Relaxed structures from a DFT study of the reaction Ga (adatom) + Ge (top layer) → Ga (top layer) + Ge (adatom) (incorporation of an adatom) on clean Si(001)-2×1, with its top layer of Ge

They can include metastable forms and reference structures, such as a clean host or a free molecule. Learned potentials proposed many of the starting structures, and made any amorphous part.

A slab (GaGe16H32Si96, net moment 1 μB), relaxed in r2SCAN+rVV10 with the first 64 atoms held:
145
Lattice="15.3748 0 0 0 15.3748 0 0 0 25" pbc="T T F"
H 1.922 0.789 6
H 5.766 0.789 6
H 9.609 0.789 6
H 13.453 0.789 6
H 1.922 3.055 6
H 5.766 3.055 6
H 9.609 3.055 6
H 13.453 3.055 6
H 1.922 4.633 6
H 5.766 4.633 6
H 9.609 4.633 6
H 13.453 4.633 6
H 1.922 6.899 6
H 5.766 6.899 6
H 9.609 6.899 6
H 13.453 6.899 6
H 1.922 8.476 6
H 5.766 8.476 6
H 9.609 8.476 6
H 13.453 8.476 6
H 1.922 10.742 6
H 5.766 10.742 6
H 9.609 10.742 6
H 13.453 10.742 6
H 1.922 12.32 6
H 5.766 12.32 6
H 9.609 12.32 6
H 13.453 12.32 6
H 1.922 14.586 6
H 5.766 14.586 6
H 9.609 14.586 6
H 13.453 14.586 6
Si 1.922 1.922 6.968
Si 5.766 1.922 6.968
Si 9.609 1.922 6.968
Si 13.453 1.922 6.968
Si 1.922 5.766 6.968
Si 5.766 5.766 6.968
Si 9.609 5.766 6.968
Si 13.453 5.766 6.968
Si 1.922 9.609 6.968
Si 5.766 9.609 6.968
Si 9.609 9.609 6.968
Si 13.453 9.609 6.968
Si 1.922 13.453 6.968
Si 5.766 13.453 6.968
Si 9.609 13.453 6.968
Si 13.453 13.453 6.968
Si 0 1.922 8.327
Si 3.844 1.922 8.327
Si 7.687 1.922 8.327
Si 11.531 1.922 8.327
Si 0 5.766 8.327
Si 3.844 5.766 8.327
Si 7.687 5.766 8.327
Si 11.531 5.766 8.327
Si 0 9.609 8.327
Si 3.844 9.609 8.327
Si 7.687 9.609 8.327
Si 11.531 9.609 8.327
Si 0 13.453 8.327
Si 3.844 13.453 8.327
Si 7.687 13.453 8.327
Si 11.531 13.453 8.327
Si 3.882 0.006 9.671
Si 7.672 0.001 9.681
Si 11.578 0.001 9.682
Si 15.365 0.006 9.672
Si 3.857 3.846 9.683
Si 7.643 3.842 9.695
Si 11.538 3.837 9.692
Si 15.32 3.842 9.686
Si 3.905 7.69 9.692
Si 7.678 7.688 9.693
Si 11.57 7.69 9.697
Si 15.362 7.686 9.685
Si 3.853 11.528 9.677
Si 7.643 11.527 9.682
Si 11.551 11.528 9.676
Si 15.329 11.529 9.678
Si 1.94 0.005 10.96
Si 1.897 3.849 10.962
Si 9.59 3.839 10.994
Si 1.949 7.687 10.963
Si 9.622 7.671 10.999
Si 1.9 11.53 10.961
Si 9.599 11.484 10.956
Si 9.628 15.368 10.966
Si 5.773 0.029 11.091
Si 13.485 0.022 11.097
Si 13.423 3.844 11.124
Si 5.739 3.868 11.12
Si 5.802 7.694 11.139
Si 13.477 7.681 11.118
Si 5.738 11.52 11.1
Si 13.436 11.522 11.105
Si 1.918 1.926 12.296
Si 9.616 1.892 12.336
Si 9.59 5.746 12.346
Si 1.924 5.768 12.304
Si 1.924 9.61 12.3
Si 9.615 9.612 12.346
Si 9.621 13.412 12.252
Si 1.916 13.456 12.29
Si 5.695 13.467 12.439
Si 5.748 1.941 12.502
Si 13.453 1.921 12.527
Si 5.794 5.773 12.541
Si 13.445 5.76 12.52
Si 5.784 9.632 12.536
Si 13.448 9.604 12.51
Si 13.492 13.472 12.454
Si 7.698 13.452 13.645
Si 11.487 13.523 13.672
Si 3.762 1.806 13.789
Si 11.464 1.833 13.836
Si 0.076 2.058 13.795
Si 7.726 2.116 13.8
Si 0.069 5.639 13.79
Si 7.77 5.696 13.846
Si 3.78 5.906 13.791
Si 11.47 5.922 13.826
Si 11.462 9.412 13.804
Si 3.775 9.484 13.793
Si 7.776 9.625 13.846
Si 0.069 9.735 13.782
Si 0.072 13.329 13.781
Si 3.753 13.592 13.787
Ge 8.564 0.066 14.53
Ge 0.934 0.004 14.597
Ge 2.908 3.862 14.601
Ge 10.576 3.885 14.637
Ge 0.929 7.688 14.603
Ge 2.903 11.533 14.595
Ga 8.758 7.655 14.791
Ge 11.098 11.517 14.864
Ge 8.301 11.638 15.047
Ge 10.931 15.267 15.294
Ge 3.318 0.01 15.404
Ge 0.526 3.851 15.406
Ge 8.194 3.869 15.416
Ge 3.314 7.693 15.406
Ge 0.516 11.532 15.394
Ge 11.172 7.681 15.487
Ge 9.899 12.673 16.628

A slab (GaGe16H32Si96, net moment 1 μB), relaxed in r2SCAN+rVV10 with the first 64 atoms held:
145
Lattice="15.3748 0 0 0 15.3748 0 0 0 25" pbc="T T F"
H 1.922 0.789 6
H 5.766 0.789 6
H 9.609 0.789 6
H 13.453 0.789 6
H 1.922 3.055 6
H 5.766 3.055 6
H 9.609 3.055 6
H 13.453 3.055 6
H 1.922 4.633 6
H 5.766 4.633 6
H 9.609 4.633 6
H 13.453 4.633 6
H 1.922 6.899 6
H 5.766 6.899 6
H 9.609 6.899 6
H 13.453 6.899 6
H 1.922 8.476 6
H 5.766 8.476 6
H 9.609 8.476 6
H 13.453 8.476 6
H 1.922 10.742 6
H 5.766 10.742 6
H 9.609 10.742 6
H 13.453 10.742 6
H 1.922 12.32 6
H 5.766 12.32 6
H 9.609 12.32 6
H 13.453 12.32 6
H 1.922 14.586 6
H 5.766 14.586 6
H 9.609 14.586 6
H 13.453 14.586 6
Si 1.922 1.922 6.968
Si 5.766 1.922 6.968
Si 9.609 1.922 6.968
Si 13.453 1.922 6.968
Si 1.922 5.766 6.968
Si 5.766 5.766 6.968
Si 9.609 5.766 6.968
Si 13.453 5.766 6.968
Si 1.922 9.609 6.968
Si 5.766 9.609 6.968
Si 9.609 9.609 6.968
Si 13.453 9.609 6.968
Si 1.922 13.453 6.968
Si 5.766 13.453 6.968
Si 9.609 13.453 6.968
Si 13.453 13.453 6.968
Si 0 1.922 8.327
Si 3.844 1.922 8.327
Si 7.687 1.922 8.327
Si 11.531 1.922 8.327
Si 0 5.766 8.327
Si 3.844 5.766 8.327
Si 7.687 5.766 8.327
Si 11.531 5.766 8.327
Si 0 9.609 8.327
Si 3.844 9.609 8.327
Si 7.687 9.609 8.327
Si 11.531 9.609 8.327
Si 0 13.453 8.327
Si 3.844 13.453 8.327
Si 7.687 13.453 8.327
Si 11.531 13.453 8.327
Si 3.891 -0.001 9.683
Si 15.358 0.001 9.684
Si 3.862 3.843 9.688
Si 7.643 3.846 9.694
Si 11.543 3.844 9.688
Si 15.321 3.846 9.688
Si 3.893 7.681 9.678
Si 7.679 7.685 9.69
Si 11.571 7.686 9.692
Si 15.367 7.681 9.675
Si 3.854 11.536 9.677
Si 7.645 11.534 9.684
Si 11.55 11.534 9.677
Si 15.329 11.536 9.678
Si 7.669 15.372 9.682
Si 11.576 15.372 9.688
Si 1.941 0.002 10.964
Si 9.62 -0.001 10.969
Si 1.899 3.844 10.964
Si 9.595 3.855 10.981
Si 1.946 7.683 10.96
Si 9.626 7.676 10.995
Si 1.9 11.532 10.961
Si 9.599 11.527 10.962
Si 5.787 0.002 11.118
Si 13.473 0.01 11.121
Si 5.745 3.847 11.129
Si 13.423 3.853 11.126
Si 5.784 7.661 11.106
Si 13.485 7.671 11.097
Si 5.74 11.533 11.102
Si 13.436 11.542 11.105
Si 1.921 1.922 12.301
Si 9.612 1.92 12.301
Si 1.922 5.764 12.302
Si 1.919 9.607 12.292
Si 9.608 9.628 12.301
Si 9.631 13.436 12.307
Si 1.919 13.453 12.297
Si 9.59 5.758 12.353
Si 5.765 1.917 12.518
Si 13.45 1.932 12.518
Si 5.791 5.758 12.541
Si 13.44 5.774 12.532
Si 5.727 9.6 12.458
Si 13.485 9.599 12.453
Si 5.746 13.447 12.51
Si 13.452 13.463 12.514
Si 11.5 9.506 13.697
Si 7.704 9.593 13.707
Si 3.769 1.797 13.794
Si 11.451 1.844 13.791
Si 7.763 2.047 13.794
Si 0.072 2.054 13.794
Si 0.07 5.636 13.792
Si 3.776 5.898 13.789
Si 3.766 9.475 13.78
Si 0.07 9.731 13.774
Si 0.072 13.325 13.79
Si 7.759 13.434 13.779
Si 3.76 13.585 13.799
Si 11.449 13.619 13.792
Si 7.769 5.646 13.855
Si 11.456 5.934 13.856
Ge 0.931 0.002 14.603
Ge 8.686 0.053 14.638
Ge 2.909 3.851 14.602
Ge 10.567 3.886 14.636
Ge 0.933 7.685 14.599
Ge 2.904 11.525 14.594
Ga 8.691 7.671 14.709
Ge 11.086 11.522 14.869
Ge 8.275 11.463 15.028
Ge 3.313 0.007 15.41
Ge 11.064 0.037 15.416
Ge 0.527 3.845 15.406
Ge 8.191 3.818 15.421
Ge 3.317 7.689 15.402
Ge 11.131 7.819 15.412
Ge 0.517 11.521 15.394
Ge 9.835 10.408 16.629
